Relaxed structures from a DFT study of these cases:
- the Si-O pair (Si on Cu's site and interstitial O) in Cu (Fm-3m); 108-site supercell
- Si on Cu's site in Cu (Fm-3m); 108-site supercell
- interstitial O in Cu (Fm-3m); 108-site supercell

They can include metastable forms, forms that only their symmetry keeps from distorting, and reference structures, such as a clean host or a free molecule. Many lattices were held, and may come from another functional. Learned potentials proposed many of the starting structures, and made any amorphous part.

A supercell with Si in place of Cu and interstitial O (107 Cu, 1 O and 1 Si atoms), relaxed in r2SCAN:
109
Lattice="0 0 10.7158 10.7158 0 0 0 10.7158 0" pbc="T T T"
Cu 1.786 5.358 0.002
O 7.144 0 1.179
Cu 1.786 0 1.791
Cu 0.016 1.809 1.785
Cu 3.556 1.809 1.785
Cu 1.786 3.582 1.79
Cu 5.334 3.588 1.785
Cu 8.953 3.588 1.785
Cu 0.01 5.358 1.79
Cu 3.562 5.358 1.79
Cu 7.144 5.358 1.791
Cu 1.786 7.134 1.79
Cu 5.334 7.128 1.785
Cu 8.953 7.128 1.785
Cu 0.016 8.906 1.785
Cu 3.556 8.906 1.785
Cu 5.218 0 1.862
Cu 9.07 0 1.862
Cu 7.144 1.926 1.862
Cu 7.144 8.79 1.862
Cu 0.032 0 3.598
Cu 3.54 0 3.598
Cu 1.786 1.8 3.576
Cu 5.341 1.803 3.6
Cu 8.946 1.803 3.6
Cu 0.009 3.581 3.577
Cu 3.563 3.581 3.577
Cu 7.144 3.604 3.598
Cu 1.786 5.358 3.575
Cu 5.344 5.358 3.576
Cu 8.944 5.358 3.576
Cu 0.009 7.135 3.577
Cu 3.563 7.135 3.577
Cu 7.144 7.112 3.598
Cu 1.786 8.916 3.576
Cu 5.341 8.913 3.6
Cu 8.946 8.913 3.6
Cu 7.144 0 3.699
Cu 1.786 0 5.359
Cu 5.331 0 5.372
Cu 8.957 0 5.372
Cu 0.015 1.801 5.363
Cu 3.557 1.801 5.363
Cu 7.144 1.813 5.372
Cu 1.786 3.583 5.358
Cu 5.343 3.587 5.363
Cu 8.945 3.587 5.363
Cu 0.011 5.358 5.358
Cu 3.561 5.358 5.358
Cu 7.144 5.358 5.359
Cu 1.786 7.133 5.358
Cu 5.343 7.129 5.363
Cu 8.945 7.129 5.363
Cu 0.015 8.915 5.363
Cu 3.557 8.915 5.363
Cu 7.144 8.903 5.372
Cu 0.023 0 7.124
Cu 3.549 0 7.124
Cu 7.144 0 7.121
Cu 1.786 1.798 7.135
Cu 5.343 1.801 7.128
Cu 8.945 1.801 7.128
Cu 0.012 3.584 7.14
Cu 3.56 3.584 7.14
Cu 7.144 3.595 7.124
Cu 1.786 5.358 7.139
Cu 5.346 5.358 7.135
Cu 8.942 5.358 7.135
Cu 0.012 7.132 7.14
Cu 3.56 7.132 7.14
Cu 7.144 7.121 7.124
Cu 1.786 8.918 7.135
Cu 5.343 8.915 7.128
Cu 8.945 8.915 7.128
Cu 1.786 0 8.912
Cu 5.279 0 8.886
Cu 9.008 0 8.886
Cu 0.024 1.805 8.911
Cu 3.548 1.805 8.911
Cu 7.144 1.864 8.886
Cu 1.786 3.584 8.926
Cu 5.339 3.595 8.911
Cu 8.948 3.595 8.911
Cu 0.012 5.358 8.926
Cu 3.56 5.358 8.926
Cu 7.144 5.358 8.912
Cu 1.786 7.132 8.926
Cu 5.339 7.12 8.911
Cu 8.948 7.12 8.911
Cu 0.024 8.911 8.911
Cu 3.548 8.911 8.911
Cu 7.144 8.851 8.886
Si 7.144 0 10.226
Cu 0.03 0 10.709
Cu 3.542 0 10.709
Cu 1.786 1.797 10.713
Cu 5.33 1.814 10.678
Cu 8.958 1.814 10.678
Cu 0.013 3.585 10.709
Cu 3.559 3.585 10.709
Cu 7.144 3.602 10.709
Cu 5.347 5.358 10.713
Cu 8.941 5.358 10.713
Cu 0.013 7.131 10.709
Cu 3.559 7.131 10.709
Cu 7.144 7.114 10.709
Cu 1.786 8.919 10.713
Cu 5.33 8.902 10.678
Cu 8.958 8.902 10.678

A supercell with Si in place of Cu and interstitial O (107 Cu, 1 O and 1 Si atoms), relaxed in r2SCAN:
109
Lattice="0 0 10.7158 10.7158 0 0 0 10.7158 0" pbc="T T T"
Cu 1.824 0.035 1.795
Cu 5.337 0.029 1.78
Cu 8.908 0.158 1.764
Cu 0.022 1.808 1.787
Cu 3.576 1.801 1.788
Cu 7.115 1.807 1.78
Cu 1.8 3.57 1.789
Cu 5.343 3.567 1.788
Cu 8.931 3.572 1.787
Cu 0.034 5.325 1.787
Cu 3.574 5.344 1.789
Cu 7.109 5.32 1.795
Cu 8.921 6.936 1.777
Cu 1.819 7.11 1.787
Cu 5.336 7.121 1.787
Cu 0.207 8.939 1.777
Cu 3.572 8.929 1.787
O 8.973 8.886 1.83
Cu 6.986 8.951 1.764
Cu 0.022 0.024 3.594
Cu 3.579 0.011 3.583
Cu 7.12 0.024 3.618
Cu 1.798 1.798 3.583
Cu 5.344 1.799 3.582
Cu 8.931 1.808 3.594
Cu 0.012 3.571 3.584
Cu 3.569 3.575 3.584
Cu 7.133 3.565 3.583
Cu 1.796 5.348 3.581
Cu 5.346 5.346 3.583
Cu 8.93 5.325 3.606
Cu 0.023 7.121 3.595
Cu 3.573 7.132 3.584
Cu 7.119 7.122 3.594
Cu 1.819 8.929 3.606
Cu 5.336 8.928 3.594
Cu 8.921 8.939 3.779
Cu 1.797 0.009 5.369
Cu 5.338 0.011 5.372
Cu 8.939 0.035 5.396
Cu 0.012 1.798 5.369
Cu 3.568 1.796 5.364
Cu 7.133 1.806 5.372
Cu 1.791 3.575 5.363
Cu 5.348 3.576 5.364
Cu 8.933 3.57 5.372
Cu 0.01 5.348 5.368
Cu 7.135 5.347 5.369
Cu 3.569 5.353 5.363
Cu 1.796 7.134 5.368
Cu 5.346 7.132 5.369
Cu 8.93 7.11 5.391
Cu 0.034 8.929 5.391
Cu 3.574 8.927 5.372
Cu 7.109 8.92 5.396
Cu 3.569 0.009 7.141
Cu 7.131 0.013 7.126
Cu 1.792 1.796 7.14
Cu 5.343 1.801 7.139
Cu 8.932 1.801 7.148
Cu 0.012 3.575 7.141
Cu 3.566 3.578 7.138
Cu 7.135 3.575 7.141
Cu 8.933 5.344 7.146
Cu 1.791 5.353 7.141
Cu 5.348 5.352 7.14
Cu 0.012 7.132 7.145
Cu 3.569 7.132 7.141
Cu 1.8 8.927 7.146
Cu 5.343 8.928 7.148
Cu 8.931 8.929 7.144
Cu 0.011 0.011 7.151
Cu 7.133 7.133 7.151
Cu 1.8 0.011 8.91
Cu 5.34 0.017 8.911
Cu 8.923 0.029 8.909
Cu 0.011 1.799 8.916
Cu 3.567 1.801 8.915
Cu 7.127 1.804 8.911
Cu 1.792 3.576 8.92
Cu 5.343 3.577 8.915
Cu 8.932 3.567 8.915
Cu 0.012 5.346 8.918
Cu 7.133 5.344 8.91
Cu 3.568 5.352 8.92
Cu 1.798 7.132 8.918
Cu 5.344 7.133 8.916
Cu 8.931 7.121 8.907
Cu 0.022 8.928 8.907
Cu 3.576 8.928 8.915
Cu 7.115 8.936 8.909
Si 7.077 0.067 10.649
Cu 8.908 8.951 10.558
Cu 0.046 0.024 10.692
Cu 3.554 0.013 10.703
Cu 1.8 1.806 10.705
Cu 5.34 1.804 10.699
Cu 8.923 1.807 10.687
Cu 0.011 3.565 10.705
Cu 3.569 3.575 10.707
Cu 7.131 3.59 10.703
Cu 1.797 5.347 10.707
Cu 5.338 5.344 10.705
Cu 8.939 5.32 10.681
Cu 0.022 7.122 10.691
Cu 3.579 7.133 10.705
Cu 7.12 7.098 10.692
Cu 1.824 8.92 10.681
Cu 5.337 8.936 10.687

A supercell with Si in place of Cu and interstitial O (107 Cu, 1 O and 1 Si atoms), relaxed in r2SCAN:
109
Lattice="0 0 10.7158 10.7158 0 0 0 10.7158 0" pbc="T T T"
Cu -0.001 0 0.028
Si 7.176 0 0.036
Cu 1.761 1.819 0.025
Cu 5.384 1.814 0.026
Cu 8.925 1.788 0.01
Cu 3.57 3.602 0.031
Cu 7.159 3.608 0.01
Cu 10.701 3.579 0.011
Cu 1.769 5.358 0.013
Cu 5.362 5.358 0.013
Cu 8.942 5.358 0.009
Cu 3.57 7.113 0.031
Cu 7.159 7.108 0.01
Cu 10.701 7.137 0.011
Cu 1.761 8.897 0.025
Cu 5.384 8.902 0.026
Cu 8.925 8.928 0.01
Cu 3.541 0 0.177
Cu 1.755 0 1.828
Cu 5.392 0 1.803
Cu 8.924 0 1.793
Cu 3.571 1.817 1.816
Cu 7.157 1.794 1.79
Cu 10.702 1.798 1.801
Cu 1.774 3.586 1.801
Cu 5.366 3.586 1.8
Cu 8.932 3.578 1.796
Cu 3.566 5.358 1.802
Cu 7.152 5.358 1.804
Cu 10.709 5.358 1.798
Cu 1.774 7.13 1.801
Cu 5.366 7.13 1.8
Cu 8.932 7.137 1.796
Cu 3.571 8.899 1.816
Cu 7.157 8.922 1.79
Cu 10.702 8.917 1.801
Cu 3.576 0 3.568
Cu 7.157 0 3.589
Cu 10.696 0 3.571
Cu 1.774 1.8 3.575
Cu 5.368 1.798 3.566
Cu 8.929 1.795 3.572
Cu 3.568 3.585 3.574
Cu 7.15 3.577 3.57
Cu 10.709 3.581 3.577
Cu 1.776 5.358 3.576
Cu 5.361 5.358 3.574
Cu 8.931 5.358 3.575
Cu 3.568 7.131 3.574
Cu 7.15 7.138 3.57
Cu 10.709 7.135 3.577
Cu 1.774 8.916 3.575
Cu 5.368 8.918 3.566
Cu 8.929 8.921 3.572
Cu 1.756 0 5.325
Cu 5.38 0 5.329
Cu 8.934 0 5.346
Cu 3.573 1.813 5.328
Cu 7.153 1.804 5.346
Cu 10.705 1.796 5.347
Cu 1.778 3.583 5.347
Cu 5.365 3.583 5.345
Cu 8.929 3.581 5.349
Cu 3.571 5.358 5.346
Cu 7.149 5.358 5.348
Cu 1.778 7.133 5.347
Cu 5.365 7.133 5.345
Cu 8.929 7.135 5.349
Cu 3.573 8.903 5.328
Cu 7.153 8.912 5.346
Cu 10.705 8.92 5.347
Cu 10.71 5.358 5.351
Cu 3.568 0 6.965
Cu 7.169 0 7.103
Cu 10.686 0 7.118
Cu 1.766 1.811 7.118
Cu 5.383 1.81 7.126
Cu 8.931 1.801 7.132
Cu 3.571 3.6 7.114
Cu 7.154 3.585 7.132
Cu 10.709 3.585 7.13
Cu 1.776 5.358 7.13
Cu 5.366 5.358 7.127
Cu 8.933 5.358 7.13
Cu 3.571 7.116 7.114
Cu 7.154 7.131 7.132
Cu 10.709 7.131 7.13
Cu 1.766 8.905 7.118
Cu 5.383 8.906 7.126
Cu 8.931 8.915 7.132
Cu 1.617 0 8.921
O 3.597 0 8.928
Cu 8.928 0 8.934
Cu 7.18 1.823 8.931
Cu 10.689 1.813 8.925
Cu 3.575 1.967 8.932
Cu 1.757 3.601 8.928
Cu 5.387 3.604 8.928
Cu 8.937 3.587 8.926
Cu 3.568 5.358 8.928
Cu 7.161 5.358 8.919
Cu 10.707 5.358 8.926
Cu 1.757 7.114 8.928
Cu 5.387 7.111 8.928
Cu 8.937 7.129 8.926
Cu 3.575 8.749 8.932
Cu 7.18 8.893 8.931
Cu 10.689 8.903 8.925
Cu 5.57 0 8.975

A supercell with Si in place of Cu and interstitial O (107 Cu, 1 O and 1 Si atoms), relaxed in r2SCAN:
109
Lattice="0 0 10.7158 10.7158 0 0 0 10.7158 0" pbc="T T T"
Cu 1.791 1.796 0.004
Cu 8.979 1.794 0.016
Cu 0.02 3.582 0.007
Cu 3.522 3.622 0.007
Cu 7.156 3.609 0.012
Cu 1.777 5.367 0.007
Cu 5.348 5.352 0.004
Cu 8.95 5.364 0.008
Cu 0.014 7.129 0.005
Cu 3.562 7.124 0.007
Cu 7.146 7.106 0.002
Cu 1.78 8.91 0.008
Cu 5.35 8.88 0.016
Cu 0.038 10.714 0.002
Cu 3.535 10.704 0.012
Cu 5.195 1.949 0.122
Si 7.367 10.493 0.223
Cu 8.982 0.023 1.838
Cu 0.027 1.799 1.807
Cu 3.53 1.789 1.836
Cu 7.159 1.794 1.835
Cu 1.778 3.588 1.804
Cu 5.354 3.614 1.836
Cu 8.938 3.572 1.794
Cu 0.002 5.36 1.797
Cu 3.556 5.366 1.804
Cu 7.152 5.364 1.806
Cu 1.784 7.141 1.797
Cu 5.345 7.117 1.807
Cu 8.94 7.14 1.797
Cu 0.004 8.919 1.797
Cu 3.572 8.922 1.794
Cu 7.121 8.878 1.838
Cu 1.78 10.708 1.806
Cu 5.35 10.7 1.835
Cu 1.779 1.793 3.589
Cu 5.351 1.793 3.583
Cu 8.951 1.799 3.599
Cu 0.005 3.583 3.577
Cu 3.558 3.586 3.586
Cu 7.151 3.582 3.591
Cu 1.781 5.363 3.579
Cu 5.351 5.364 3.589
Cu 8.941 5.36 3.574
Cu 0.006 7.138 3.578
Cu 3.561 7.139 3.577
Cu 7.148 7.129 3.586
Cu 1.784 8.919 3.574
Cu 5.345 8.909 3.599
Cu 8.94 8.919 3.576
Cu 0.014 10.711 3.586
Cu 3.562 10.708 3.591
Cu 7.146 10.714 3.61
Cu 3.558 1.795 5.348
Cu 5.349 3.585 5.348
Cu 8.948 3.588 5.35
Cu 7.151 5.367 5.348
Cu 3.556 8.912 5.35
Cu 1.777 10.708 5.348
Cu 0.017 1.793 5.351
Cu 7.148 1.796 5.363
Cu 1.785 3.582 5.356
Cu 0.007 5.363 5.352
Cu 3.562 5.359 5.356
Cu 1.781 7.136 5.352
Cu 5.351 7.127 5.351
Cu 8.941 7.141 5.356
Cu 0.002 8.919 5.356
Cu 7.152 8.91 5.352
Cu 5.348 10.712 5.363
Cu 8.95 10.708 5.352
Cu 1.776 1.795 7.13
Cu 5.341 1.803 7.111
Cu 8.98 1.789 7.102
Cu 0.014 3.586 7.13
Cu 3.564 3.58 7.136
Cu 7.151 3.622 7.094
Cu 1.785 5.359 7.134
Cu 5.349 5.368 7.13
Cu 8.948 5.366 7.128
Cu 0.005 7.139 7.133
Cu 3.558 7.13 7.13
Cu 7.151 7.124 7.134
Cu 1.778 8.912 7.128
Cu 5.354 8.879 7.102
Cu 8.938 8.922 7.144
Cu 0.02 10.708 7.134
Cu 3.522 10.709 7.094
Cu 7.156 10.704 7.107
Cu 7.266 1.949 8.767
Cu 5.195 10.594 8.767
Cu 0.011 1.793 8.923
Cu 3.539 1.803 8.913
Cu 1.776 3.585 8.921
Cu 5.341 3.605 8.913
Cu 8.98 3.614 8.926
Cu 0.017 5.364 8.923
Cu 3.558 5.368 8.921
Cu 7.148 5.352 8.92
Cu 1.779 7.127 8.923
Cu 5.351 7.133 8.923
Cu 8.951 7.117 8.917
Cu 0.027 8.909 8.917
Cu 3.53 8.879 8.926
Cu 7.159 8.88 8.922
Cu 1.791 10.712 8.92
Cu 8.979 10.7 8.922
O 6.412 0.732 9.984
Cu 8.982 8.878 10.693
